Relaxed structures from a DFT study of CCHCHCCHC adsorbed on Rh(111) precovered with 6.0 O per nm²

They can include metastable forms and reference structures, such as a clean host or a free molecule. Learned potentials proposed many of the starting structures, and made any amorphous part.

A slab (C6H3O6Rh64), relaxed in rev-vdW-DF2 with the first 32 atoms held:
79
Lattice="10.7803 0 0 -5.3901 9.336 0 0 0 25" pbc="T T F"
Rh 0 1.556 6
Rh 2.695 1.556 6
Rh 5.39 1.556 6
Rh 8.085 1.556 6
Rh -1.347 3.89 6
Rh 1.347 3.89 6
Rh 4.043 3.89 6
Rh 6.738 3.89 6
Rh -2.695 6.224 6
Rh 0 6.224 6
Rh 2.695 6.224 6
Rh 5.39 6.224 6
Rh -4.043 8.558 6
Rh -1.348 8.558 6
Rh 1.348 8.558 6
Rh 4.043 8.558 6
Rh 1.347 0.778 8.2
Rh 4.043 0.778 8.2
Rh 6.738 0.778 8.2
Rh 9.433 0.778 8.2
Rh 0 3.112 8.2
Rh 2.695 3.112 8.2
Rh 5.39 3.112 8.2
Rh 8.085 3.112 8.2
Rh -1.347 5.446 8.2
Rh 1.347 5.446 8.2
Rh 4.043 5.446 8.2
Rh 6.738 5.446 8.2
Rh -2.695 7.78 8.2
Rh 0 7.78 8.2
Rh 2.695 7.78 8.2
Rh 5.39 7.78 8.2
Rh 5.391 0.011 10.33
Rh 1.349 2.353 10.346
Rh -0.006 4.665 10.347
Rh -2.687 9.327 10.347
Rh -1.34 2.344 10.375
Rh 4.037 2.328 10.37
Rh 6.738 2.347 10.401
Rh 2.71 4.668 10.368
Rh 5.388 4.678 10.351
Rh 8.071 4.66 10.386
Rh -4.031 7.014 10.394
Rh -1.345 6.987 10.408
Rh 1.342 7.008 10.381
Rh 4.048 7.001 10.397
Rh 2.692 9.324 10.389
Rh 5.378 9.326 10.368
Rh 0.043 1.538 12.582
Rh 8.026 1.54 12.566
Rh 2.645 1.567 12.561
Rh 4.027 3.824 12.569
Rh 1.402 3.904 12.573
Rh 2.701 6.223 12.627
Rh -4.003 8.601 12.594
Rh -1.341 8.551 12.573
Rh 1.274 8.586 12.56
Rh 5.353 1.52 12.699
Rh -1.367 3.872 12.724
Rh 6.672 3.909 12.692
Rh 0.027 6.202 12.657
Rh -2.728 6.292 12.673
Rh 5.36 6.297 12.668
Rh 3.982 8.601 12.779
C 9.433 2.248 13.78
O 1.413 0.77 13.896
O 5.281 3.101 13.905
O 1.394 5.376 13.889
O -1.361 5.493 13.886
O 6.703 5.512 13.909
C 4.002 6.96 13.928
O -0.048 9.241 13.914
C 9.038 0.03 14.637
C 8.838 1.422 14.78
C 3.779 7.111 15.327
H 8.323 1.853 15.65
C 3.539 8.415 15.689
H 3.775 6.256 16.007
H 3.323 8.72 16.718

A slab (C6H3O6Rh64), relaxed in rev-vdW-DF2 with the first 32 atoms held:
79
Lattice="10.7803 0 0 -5.3901 9.336 0 0 0 25" pbc="T T F"
Rh 0 1.556 6
Rh 2.695 1.556 6
Rh 5.39 1.556 6
Rh 8.085 1.556 6
Rh -1.347 3.89 6
Rh 1.347 3.89 6
Rh 4.043 3.89 6
Rh 6.738 3.89 6
Rh -2.695 6.224 6
Rh 0 6.224 6
Rh 2.695 6.224 6
Rh 5.39 6.224 6
Rh -4.043 8.558 6
Rh -1.348 8.558 6
Rh 1.348 8.558 6
Rh 4.043 8.558 6
Rh 1.347 0.778 8.2
Rh 4.043 0.778 8.2
Rh 6.738 0.778 8.2
Rh 9.433 0.778 8.2
Rh 0 3.112 8.2
Rh 2.695 3.112 8.2
Rh 5.39 3.112 8.2
Rh 8.085 3.112 8.2
Rh -1.347 5.446 8.2
Rh 1.347 5.446 8.2
Rh 4.043 5.446 8.2
Rh 6.738 5.446 8.2
Rh -2.695 7.78 8.2
Rh 0 7.78 8.2
Rh 2.695 7.78 8.2
Rh 5.39 7.78 8.2
Rh 1.346 2.348 10.348
Rh 2.703 0.008 10.397
Rh 5.385 0.007 10.353
Rh -1.336 2.338 10.363
Rh 4.037 2.328 10.38
Rh 6.738 2.342 10.354
Rh -2.677 4.661 10.419
Rh 0.01 4.667 10.365
Rh 2.708 4.666 10.386
Rh 5.386 4.678 10.37
Rh -4.032 7.019 10.379
Rh -1.352 7.002 10.352
Rh 1.323 7.001 10.391
Rh 4.037 7.008 10.352
Rh 2.691 9.32 10.369
Rh 5.379 9.322 10.351
Rh 8.006 1.522 12.525
Rh -0.002 1.5 12.599
Rh 6.712 3.938 12.568
Rh -2.783 6.206 12.59
Rh 2.691 6.25 12.558
Rh 5.387 6.256 12.617
Rh 1.31 8.545 12.559
Rh -4.08 8.56 12.57
Rh 2.649 1.549 12.697
Rh 5.382 1.564 12.679
Rh 4.063 3.898 12.667
Rh 1.367 3.974 12.655
Rh -0.022 6.227 12.664
Rh -1.364 8.596 12.673
Rh -1.378 3.85 12.767
Rh 3.976 8.572 12.784
C 9.364 2.167 13.784
O -1.536 6.995 13.842
O 1.317 0.664 13.903
O 2.684 3.154 13.892
O 5.508 3.169 13.91
O 0.011 4.704 13.923
C 4.023 6.877 13.891
O 0.083 9.325 13.895
C 3.606 9.277 14.647
C 8.77 1.335 14.776
C 3.731 7.002 15.272
H 8.222 1.759 15.629
C 3.48 8.307 15.665
H 3.704 6.134 15.936
H 3.235 8.581 16.696

A slab (C6H3O6Rh64), relaxed in rev-vdW-DF2 with the first 32 atoms held:
79
Lattice="10.7803 0 0 -5.3901 9.336 0 0 0 25" pbc="T T F"
Rh 0 1.556 6
Rh 2.695 1.556 6
Rh 5.39 1.556 6
Rh 8.085 1.556 6
Rh -1.347 3.89 6
Rh 1.347 3.89 6
Rh 4.043 3.89 6
Rh 6.738 3.89 6
Rh -2.695 6.224 6
Rh 0 6.224 6
Rh 2.695 6.224 6
Rh 5.39 6.224 6
Rh -4.043 8.558 6
Rh -1.348 8.558 6
Rh 1.348 8.558 6
Rh 4.043 8.558 6
Rh 1.347 0.778 8.2
Rh 4.043 0.778 8.2
Rh 6.738 0.778 8.2
Rh 9.433 0.778 8.2
Rh 0 3.112 8.2
Rh 2.695 3.112 8.2
Rh 5.39 3.112 8.2
Rh 8.085 3.112 8.2
Rh -1.347 5.446 8.2
Rh 1.347 5.446 8.2
Rh 4.043 5.446 8.2
Rh 6.738 5.446 8.2
Rh -2.695 7.78 8.2
Rh 0 7.78 8.2
Rh 2.695 7.78 8.2
Rh 5.39 7.78 8.2
Rh 1.354 2.357 10.342
Rh -0.009 4.667 10.343
Rh 5.389 4.681 10.347
Rh 5.386 0.003 10.351
Rh -1.339 2.333 10.35
Rh 4.038 2.329 10.37
Rh 6.741 2.345 10.392
Rh 2.712 4.674 10.374
Rh 8.076 4.671 10.404
Rh -4.043 7.017 10.389
Rh -1.345 6.99 10.402
Rh 1.35 7.014 10.366
Rh 4.05 7 10.407
Rh -2.691 9.333 10.353
Rh 2.703 9.324 10.39
Rh 5.393 9.322 10.389
Rh 1.298 8.589 12.542
Rh 8.041 1.542 12.559
Rh 0.039 1.566 12.562
Rh 2.65 1.612 12.567
Rh 4.026 3.836 12.574
Rh -1.371 3.884 12.616
Rh 1.371 3.932 12.564
Rh -0.003 6.151 12.581
Rh 5.35 1.521 12.668
Rh 6.688 3.896 12.668
Rh -2.673 6.206 12.677
Rh 2.667 6.227 12.665
Rh 5.35 6.263 12.696
Rh -1.29 8.528 12.653
Rh -4.018 8.613 12.713
Rh 4.006 8.601 12.77
C 9.437 2.319 13.766
O 1.387 0.902 13.9
O 5.298 3.096 13.891
O 1.283 5.398 13.902
O 6.744 5.441 13.903
C 3.996 6.974 13.935
O -2.629 7.774 13.895
O 0.067 9.301 13.93
C 9.061 0.072 14.618
C 8.849 1.464 14.754
C 3.786 7.153 15.335
H 8.32 1.883 15.621
C 3.564 8.465 15.681
H 3.781 6.311 16.03
H 3.362 8.784 16.708

A slab (O6Rh64), relaxed in rev-vdW-DF2 with the first 32 atoms held:
70
Lattice="10.7803 0 0 -5.3901 9.336 0 0 0 25" pbc="T T F"
Rh 0 1.556 6
Rh 2.695 1.556 6
Rh 5.39 1.556 6
Rh 8.085 1.556 6
Rh -1.347 3.89 6
Rh 1.347 3.89 6
Rh 4.043 3.89 6
Rh 6.738 3.89 6
Rh -2.695 6.224 6
Rh 0 6.224 6
Rh 2.695 6.224 6
Rh 5.39 6.224 6
Rh -4.043 8.558 6
Rh -1.348 8.558 6
Rh 1.348 8.558 6
Rh 4.043 8.558 6
Rh 1.347 0.778 8.2
Rh 4.043 0.778 8.2
Rh 6.738 0.778 8.2
Rh 9.433 0.778 8.2
Rh 0 3.112 8.2
Rh 2.695 3.112 8.2
Rh 5.39 3.112 8.2
Rh 8.085 3.112 8.2
Rh -1.347 5.446 8.2
Rh 1.347 5.446 8.2
Rh 4.043 5.446 8.2
Rh 6.738 5.446 8.2
Rh -2.695 7.78 8.2
Rh 0 7.78 8.2
Rh 2.695 7.78 8.2
Rh 5.39 7.78 8.2
Rh 5.388 0.008 10.341
Rh 0 4.666 10.34
Rh 5.389 4.668 10.342
Rh -5.389 9.334 10.349
Rh 8.073 0 10.358
Rh -1.343 2.341 10.382
Rh 1.348 2.343 10.361
Rh 4.035 2.324 10.379
Rh 6.73 2.345 10.391
Rh 2.709 4.659 10.364
Rh 8.074 4.662 10.375
Rh -4.033 7.008 10.389
Rh -1.342 6.989 10.406
Rh 1.34 7.001 10.385
Rh 4.045 6.996 10.378
Rh -2.685 9.327 10.36
Rh 8.17 1.554 12.518
Rh 3.982 8.521 12.521
Rh -0.022 1.581 12.601
Rh 2.63 1.562 12.578
Rh -1.359 3.831 12.617
Rh 4.035 3.837 12.586
Rh 1.406 3.9 12.591
Rh 2.752 6.225 12.592
Rh 5.352 6.294 12.583
Rh -4.05 8.598 12.593
Rh -1.328 8.558 12.581
Rh 1.357 8.591 12.587
Rh 5.401 1.521 12.685
Rh 6.706 3.869 12.703
Rh 0.024 6.195 12.656
Rh -2.701 6.287 12.676
O -1.352 5.357 13.842
O 6.644 5.549 13.846
O 1.305 0.802 13.862
O 5.293 3.098 13.89
O 1.471 5.419 13.854
O -0.007 9.22 13.88
